Relaxed structures: Sc2Ta3C4

One point defect at a time was put into Sc2Ta3C4: Sc vacancy; Ta vacancy (5-fold site). The perfect cell has 27 atoms. Its lattice was held, and the atoms relaxed.

Sc2Ta3C4 (C2/m), relaxed in r2SCAN+SOC:
{"group": "C2/m", "cell": {"a": 10.52, "b": 3.163, "c": 7.882, "beta": 118.77}, "sites": [["C", "4i", 0.1041, 0.5, 0.9048], ["C", "4i", 0.2024, 0, 0.2927], ["Sc", "4i", 0.1038, 0.5, 0.394], ["Ta", "2a", 0, 0, 0], ["Ta", "4i", 0.2104, 0, 0.8161]]}

A neutral Sc vacancy in Sc2Ta3C4 (C2/m), 27-atom cell, relaxed in r2SCAN:
26
Lattice="5.2638 -4.7467 0.0119 5.2638 4.7467 0.0119 -3.8148 0 6.8999" pbc="T T T"
C 3.813 -3.171 0.665
C 3.81 0 0.652
C 3.813 3.171 0.665
Ta 2.344 -1.566 1.259
Ta 7.62 0 1.329
Ta 2.344 1.566 1.259
C 1.038 0 1.938
C 6.279 -1.592 2.044
C 6.279 1.592 2.044
Sc 4.847 0 2.737
Sc 4.917 -3.216 2.762
Sc 4.917 3.216 2.762
Sc 1.841 -3.107 4.197
Sc 1.841 3.107 4.197
C 0.395 -1.615 4.923
C 5.692 0 4.9
C 0.395 1.615 4.923
Ta -0.829 0 5.584
Ta 4.33 -1.558 5.664
Ta 4.33 1.558 5.664
C 2.906 -3.147 6.246
C 2.906 3.147 6.246
C 2.932 0 6.305
Ta 1.426 -1.572 6.891
Ta 6.694 0 6.895
Ta 1.426 1.572 6.891

A neutral Sc vacancy in Sc2Ta3C4 (C2/m), 27-atom cell, relaxed in PBEsol:
26
Lattice="5.2311 -4.7173 0.0102 5.2311 4.7173 0.0102 -3.793 0 6.8466" pbc="T T T"
C 3.79 -3.151 0.667
C 3.786 0 0.652
C 3.79 3.151 0.667
Ta 2.332 -1.559 1.253
Ta 7.573 0 1.318
Ta 2.332 1.559 1.253
C 1.029 0 1.94
C 6.231 -1.582 2.029
C 6.231 1.582 2.029
Sc 4.882 -3.197 2.738
Sc 4.815 0 2.717
Sc 4.882 3.197 2.738
Sc 1.83 -3.091 4.161
Sc 1.83 3.091 4.161
C 0.4 -1.601 4.872
C 5.664 0 4.854
C 0.4 1.601 4.872
Ta -0.839 0 5.541
Ta 4.3 -1.549 5.614
Ta 4.3 1.549 5.614
C 2.885 -3.131 6.192
C 2.907 0 6.236
C 2.885 3.131 6.192
Ta 1.418 -1.565 6.841
Ta 6.653 0 6.84
Ta 1.418 1.565 6.841

A neutral Sc vacancy in Sc2Ta3C4 (C2/m), 27-atom cell, relaxed in r2SCAN+SOC:
26
Lattice="5.2598 -4.7446 0.0131 5.2598 4.7446 0.0131 -3.8103 0 6.8999" pbc="T T T"
C 3.81 -3.169 0.667
C 3.807 0 0.654
C 3.81 3.169 0.667
Ta 2.342 -1.566 1.258
Ta 7.614 0 1.329
Ta 2.342 1.566 1.258
C 1.037 0 1.938
C 6.275 -1.591 2.045
C 6.275 1.591 2.045
Sc 4.842 0 2.739
Sc 4.913 -3.214 2.764
Sc 4.913 3.214 2.764
Sc 1.842 -3.106 4.198
Sc 1.842 3.106 4.198
C 0.396 -1.615 4.924
C 5.689 0 4.902
C 0.396 1.615 4.924
Ta -0.827 0 5.585
Ta 4.328 -1.558 5.666
Ta 4.328 1.558 5.666
C 2.905 -3.145 6.246
C 2.905 3.145 6.246
C 2.931 0 6.306
Ta 1.427 -1.572 6.893
Ta 6.69 0 6.898
Ta 1.427 1.572 6.893

A neutral Ta vacancy (5-fold site) in Sc2Ta3C4 (C2/m), 27-atom cell, relaxed in r2SCAN:
26
Lattice="5.2638 -4.7467 0.0119 5.2638 4.7467 0.0119 -3.8148 0 6.8999" pbc="T T T"
C 3.791 -3.178 0.652
C 3.791 0.014 0.652
C 3.83 3.164 0.807
Ta 7.601 -0.028 1.213
Ta 2.337 1.61 1.201
Ta 2.339 -1.582 1.263
C 6.268 -1.582 2.023
C 1.033 -0.001 2.019
C 6.297 1.583 2.031
Sc 4.879 -3.185 2.751
Sc 4.879 0.021 2.751
Sc 4.9 3.164 2.793
Sc 1.925 -3.148 4.208
Sc 1.925 -0.016 4.208
Sc 1.779 3.164 4.222
C 0.488 -1.582 4.913
C 5.749 0.101 4.888
C 0.485 1.482 4.876
Ta -0.898 0.034 5.612
Ta 4.366 1.549 5.624
C 2.877 3.164 6.248
C 2.859 -3.21 6.281
C 2.859 0.046 6.281
Ta 1.459 -1.582 6.9
Ta 6.625 -0.038 6.892
Ta 1.361 1.621 6.88

A neutral Ta vacancy (5-fold site) in Sc2Ta3C4 (C2/m), 27-atom cell, relaxed in PBEsol:
26
Lattice="5.2311 -4.7173 0.0102 5.2311 4.7173 0.0102 -3.793 0 6.8466" pbc="T T T"
C 3.771 -3.155 0.654
C 3.771 0.01 0.654
C 3.807 3.145 0.785
Ta 7.56 -0.028 1.21
Ta 2.329 1.6 1.2
Ta 2.328 -1.572 1.251
C 6.224 -1.572 2.014
C 1.019 0 2.009
C 6.25 1.573 2.019
Sc 4.844 -3.164 2.73
Sc 4.844 0.02 2.73
Sc 4.865 3.145 2.767
Sc 1.905 -3.132 4.171
Sc 1.905 -0.013 4.171
Sc 1.773 3.145 4.185
C 5.708 0.09 4.843
C 0.477 1.482 4.833
C 0.484 -1.572 4.864
Ta -0.901 0.029 5.569
Ta 4.33 1.544 5.579
C 2.849 -3.18 6.218
C 2.849 0.035 6.218
C 2.859 3.145 6.191
Ta 6.589 -0.035 6.842
Ta 1.358 1.608 6.832
Ta 1.445 -1.572 6.851

A neutral Ta vacancy (5-fold site) in Sc2Ta3C4 (C2/m), 27-atom cell, relaxed in r2SCAN+SOC:
26
Lattice="5.2598 -4.7446 0.0131 5.2598 4.7446 0.0131 -3.8103 0 6.8999" pbc="T T T"
C 3.789 -3.177 0.655
C 3.789 0.014 0.655
C 3.827 3.163 0.808
Ta 7.595 -0.028 1.214
Ta 2.335 1.609 1.201
Ta 2.338 -1.582 1.264
C 6.263 -1.582 2.024
C 1.032 -0.001 2.02
C 6.292 1.582 2.033
Sc 4.875 -3.184 2.753
Sc 4.875 0.021 2.753
Sc 4.896 3.163 2.795
Sc 1.925 -3.147 4.208
Sc 1.925 -0.016 4.208
Sc 1.78 3.163 4.222
C 0.489 -1.582 4.913
C 5.746 0.101 4.89
C 0.486 1.481 4.877
Ta -0.896 0.033 5.613
Ta 4.364 1.548 5.627
C 2.877 3.163 6.249
C 2.858 -3.209 6.282
C 2.858 0.046 6.282
Ta 1.46 -1.582 6.901
Ta 6.622 -0.038 6.894
Ta 1.362 1.62 6.881
